Relaxed structures: Pm-3m BaMoO3(100) on Pnma SrHfO3(010)

2 cells of BaMoO3(100) on 1 of SrHfO3(010), with [01-1] along [001]; the film is strained by +1.4% and +1.1% in the plane and −0.7% along its normal. The learned potential PET-MAD placed the film on the substrate, for up to three pairs of terminations. DFT then relaxed up to 6 Å on each side of the interface, with the rest of the substrate held and the rest of the film rigid, and the same atoms of each slab alone.

The interface (6 Ba, 10 Hf, 6 Mo, 48 O and 10 Sr atoms), relaxed in r2SCAN+rVV10:
80
Lattice="5.7614 0 0 0 5.779 0 0 0 44.8" pbc="T T F"
O 4.234 1.351 7.173
O 4.414 4.239 7.166
Hf 5.706 0.008 7.422
Hf 2.937 2.899 7.422
O 1.383 1.493 7.603
O 1.503 4.384 7.604
Sr 2.836 0.076 9.235
Sr 0.044 2.965 9.232
O 3.25 2.837 9.361
O 5.396 5.722 9.36
O 1.238 1.646 11.102
O 1.643 4.537 11.105
Hf 2.87 2.878 11.407
Hf 0.008 5.767 11.407
O 4.139 1.263 11.685
O 4.503 4.152 11.685
O 0.393 0.079 13.43
Sr 5.731 2.748 13.43
O 2.488 2.969 13.43
Sr 2.91 5.638 13.43
O 4.139 1.263 15.176
O 4.503 4.152 15.176
Hf 0 0 15.467
Hf 2.881 2.889 15.467
O 1.258 1.627 15.758
O 1.622 4.516 15.758
Sr 2.851 0.141 17.503
O 3.273 2.81 17.503
Sr 0.03 3.031 17.503
O 5.369 5.7 17.503
O 1.258 1.627 19.249
O 1.622 4.516 19.249
Hf 0 0 19.54
Hf 2.881 2.889 19.54
O 4.139 1.263 19.831
O 4.503 4.152 19.831
O 0.376 0.089 21.578
Sr 5.734 2.74 21.59
O 2.505 2.978 21.578
Sr 2.908 5.629 21.59
O 4.085 1.214 23.406
O 4.558 4.103 23.405
Hf 2.859 2.882 23.613
Hf 0.022 5.771 23.613
O 1.172 1.716 23.842
O 1.709 4.606 23.841
Sr 2.895 0.065 25.708
O 3.098 2.861 25.656
Sr 5.748 2.954 25.709
O 5.544 5.749 25.656
O 1.44 1.458 27.534
O 1.442 4.347 27.535
Mo 5.744 0.015 27.64
Mo 2.899 2.904 27.64
O 4.326 1.461 27.675
O 4.316 4.35 27.675
O 0.039 0.017 29.633
Ba 2.876 0.015 29.62
Ba 0.006 2.904 29.62
O 2.842 2.906 29.633
Mo 0.004 0.014 31.619
O 1.441 1.46 31.627
O 4.321 1.46 31.609
Mo 2.878 2.904 31.619
O 1.44 4.349 31.627
O 4.322 4.349 31.609
O 0.002 0.016 33.603
Ba 2.879 0.014 33.586
O 2.882 2.906 33.603
Ba 5.76 2.904 33.586
Mo 0 0.015 35.62
O 1.441 1.459 35.636
O 4.322 1.459 35.635
Mo 2.881 2.904 35.62
O 1.442 4.348 35.635
O 4.322 4.348 35.636
Ba 2.883 0.016 37.502
Ba 0.002 2.905 37.502
O 0 0.011 37.608
O 2.881 2.9 37.608

The strained slab of Pm-3m BaMoO3(100) alone (6 Ba, 6 Mo and 18 O atoms), relaxed in r2SCAN+rVV10:
30
Lattice="5.7614 0 0 0 5.779 0 0 0 23.04" pbc="T T F"
Mo 5.758 0.016 6.628
O 1.444 1.466 6.56
O 4.322 1.463 6.56
Mo 2.877 2.906 6.628
O 1.441 4.353 6.56
O 4.324 4.355 6.56
Ba 2.881 0.018 8.465
Ba 0.001 2.908 8.465
O 0.002 0.02 8.562
O 2.883 2.91 8.562
Mo 0.001 0.019 10.548
O 1.442 1.464 10.539
O 4.322 1.463 10.539
Mo 2.882 2.909 10.548
O 1.441 4.353 10.539
O 4.322 4.354 10.539
O 0.002 0.02 12.51
Ba 2.88 0.018 12.493
O 2.883 2.909 12.51
Ba 5.761 2.907 12.493
Mo 0.001 0.018 14.528
O 1.442 1.463 14.544
O 4.323 1.463 14.542
Mo 2.881 2.908 14.528
O 1.442 4.352 14.542
O 4.322 4.352 14.544
Ba 2.883 0.02 16.41
Ba 0.003 2.909 16.41
O 0.001 0.015 16.515
O 2.882 2.904 16.515

The interface (6 Ba, 10 Hf, 6 Mo, 48 O and 10 Sr atoms), relaxed in r2SCAN+rVV10:
80
Lattice="5.7614 0 0 0 5.779 0 0 0 44.8" pbc="T T F"
O 3.241 2.734 7.175
O 5.402 5.622 7.175
Sr 2.999 0.218 7.315
Sr 5.648 3.11 7.319
O 1.177 1.712 8.937
O 1.706 4.602 8.938
Hf 0.015 0.022 9.171
Hf 2.866 2.91 9.171
O 4.068 1.192 9.458
O 4.577 4.08 9.459
O 0.386 0.096 11.254
Sr 5.743 2.741 11.271
O 2.497 2.986 11.254
Sr 2.902 5.629 11.269
O 4.139 1.263 12.994
O 4.503 4.152 12.994
Hf 0 0 13.285
Hf 2.881 2.889 13.285
O 1.258 1.627 13.576
O 1.622 4.516 13.576
Sr 2.851 0.141 15.321
O 3.273 2.81 15.321
Sr 0.03 3.031 15.321
O 5.369 5.7 15.321
O 1.258 1.627 17.067
O 1.622 4.516 17.067
Hf 0 0 17.358
Hf 2.881 2.889 17.358
O 4.139 1.263 17.649
O 4.503 4.152 17.649
O 0.393 0.079 19.395
Sr 5.731 2.748 19.395
O 2.488 2.969 19.395
Sr 2.91 5.638 19.395
O 4.115 1.238 21.16
O 4.527 4.128 21.16
Hf 2.872 2.888 21.43
Hf 0.009 5.777 21.43
O 1.224 1.661 21.709
O 1.656 4.55 21.709
Sr 2.873 0.129 23.494
O 3.215 2.817 23.469
Sr 0.008 3.02 23.493
O 5.426 5.705 23.469
O 1.274 1.613 25.318
O 1.605 4.502 25.317
Hf 5.741 0.013 25.505
Hf 2.898 2.903 25.505
O 4.138 1.264 25.648
O 4.503 4.154 25.648
O 2.789 2.886 27.616
Ba 5.751 2.862 27.646
O 0.091 5.775 27.616
Ba 2.889 5.753 27.648
O 4.324 1.431 29.619
Mo 2.869 2.872 29.647
O 4.318 4.32 29.619
Mo 0.012 5.761 29.647
O 1.447 1.422 29.667
O 1.434 4.311 29.667
Ba 5.757 2.87 31.639
Ba 2.883 5.76 31.639
O 2.89 2.871 31.651
O 5.751 5.76 31.651
O 1.441 1.426 33.615
O 4.322 1.427 33.614
Mo 2.88 2.871 33.607
O 1.441 4.317 33.614
O 4.322 4.315 33.615
Mo 0 5.76 33.607
O 2.881 2.868 35.611
O 0 5.757 35.611
Ba 0 2.872 35.691
Ba 2.88 5.762 35.691
Mo 2.887 2.875 37.531
Mo 0.006 5.764 37.531
O 1.437 1.423 37.615
O 4.322 1.428 37.616
O 1.441 4.318 37.616
O 4.317 4.312 37.615

The strained slab of Pm-3m BaMoO3(100) alone (6 Ba, 6 Mo and 18 O atoms), relaxed in r2SCAN+rVV10:
30
Lattice="5.7614 0 0 0 5.779 0 0 0 23.04" pbc="T T F"
O 2.881 2.867 6.519
O 0 5.756 6.519
Ba 0 2.869 6.642
Ba 2.88 5.758 6.642
O 1.44 1.423 8.516
O 4.321 1.423 8.516
Mo 2.88 2.868 8.516
O 1.44 4.312 8.516
O 4.321 4.312 8.516
Mo 0 5.757 8.516
O 2.88 2.868 10.546
O 5.761 5.758 10.546
Ba 5.761 2.868 10.565
Ba 2.88 5.758 10.565
O 1.441 1.423 12.513
O 4.321 1.425 12.512
Mo 2.88 2.868 12.505
O 1.44 4.314 12.512
O 4.322 4.313 12.513
Mo 5.761 5.758 12.505
O 2.881 2.865 14.509
O 0 5.755 14.509
Ba 5.761 2.87 14.589
Ba 2.88 5.759 14.589
Mo 2.886 2.872 16.429
Mo 0.005 5.762 16.429
O 1.437 1.42 16.513
O 4.322 1.426 16.514
O 1.441 4.315 16.514
O 4.317 4.31 16.513

The interface (6 Ba, 10 Hf, 6 Mo, 48 O and 10 Sr atoms), relaxed in r2SCAN+rVV10:
80
Lattice="5.7614 0 0 0 5.779 0 0 0 44.8" pbc="T T F"
O 3.241 2.734 7.103
O 5.402 5.622 7.102
Sr 2.999 0.218 7.242
Sr 5.648 3.11 7.246
O 1.177 1.712 8.864
O 1.706 4.602 8.865
Hf 0.015 0.022 9.098
Hf 2.866 2.91 9.098
O 4.068 1.192 9.385
O 4.577 4.08 9.386
O 0.386 0.096 11.181
Sr 5.743 2.741 11.198
O 2.497 2.986 11.181
Sr 2.902 5.629 11.197
O 4.139 1.263 12.921
O 4.503 4.152 12.921
Hf 0 0 13.212
Hf 2.881 2.889 13.212
O 1.258 1.627 13.504
O 1.622 4.516 13.504
Sr 2.851 0.141 15.249
O 3.273 2.81 15.249
Sr 0.03 3.031 15.249
O 5.369 5.7 15.249
O 1.258 1.627 16.994
O 1.622 4.516 16.994
Hf 0 0 17.285
Hf 2.881 2.889 17.285
O 4.139 1.263 17.577
O 4.503 4.152 17.577
O 0.393 0.079 19.322
Sr 5.731 2.748 19.322
O 2.488 2.969 19.322
Sr 2.91 5.638 19.322
O 4.093 1.226 21.098
O 4.527 4.125 21.132
Hf 2.854 2.875 21.355
Hf 0.014 5.778 21.355
O 1.177 1.705 21.557
O 1.667 4.569 21.667
O 5.483 0.071 23.398
O 3.162 2.749 23.398
Sr 5.734 2.93 23.445
Sr 2.898 0.087 23.463
O 1.409 1.469 25.089
O 4.282 4.363 25.259
Hf 5.736 0.025 25.413
Hf 2.882 2.915 25.412
O 1.403 4.337 25.498
O 4.287 1.45 25.675
O 2.846 2.876 27.649
O 5.722 0.014 27.654
Mo 4.282 1.442 27.734
Mo 1.401 4.333 27.696
O 5.731 2.895 27.751
O 2.834 5.772 27.75
Ba 1.402 1.444 29.617
Ba 4.282 4.333 29.606
O 4.281 1.444 29.716
O 1.402 4.333 29.704
Mo 4.282 1.444 31.681
O 2.84 2.89 31.678
O 5.723 2.889 31.683
Mo 1.402 4.333 31.671
O 2.842 5.778 31.683
O 5.724 5.777 31.677
Ba 1.4 1.443 33.636
Ba 4.28 4.332 33.636
O 4.283 1.445 33.652
O 1.403 4.334 33.652
Mo 4.282 1.443 35.67
O 2.843 2.888 35.685
O 5.723 2.888 35.686
Mo 1.401 4.333 35.67
O 2.842 5.777 35.686
O 5.723 5.777 35.685
Ba 1.403 1.444 37.552
Ba 4.284 4.334 37.552
O 4.282 1.439 37.658
O 1.401 4.329 37.658
